Relaxed surfaces of Sr2Ca2As2O (I4/mmm)

Miller indices refer to the conventional cell with roughly a = 4.6 Å, c = 16.2 Å. A slab's termination, or an adsorbate's site, needn't be the most stable one. Unless it was free, the lattice is the bulk crystal's, which may come from another functional.

A (001) slab (4 As, 4 Ca, 2 O and 4 Sr atoms), relaxed in r2SCAN:
14
Lattice="4.6167 0 0 0 4.6167 0 0 0 28.9514" pbc="T T F"
Sr 0 0 7.766
As 2.308 2.308 8.31
O 0 0 10.387
Ca 2.308 0 10.429
Ca 0 2.308 10.429
As 2.308 2.308 12.57
Sr 0 0 13.189
Sr 2.308 2.308 15.762
As 0 0 16.381
Ca 2.308 0 18.522
Ca 0 2.308 18.522
O 2.308 2.308 18.565
As 0 0 20.641
Sr 2.308 2.308 21.185
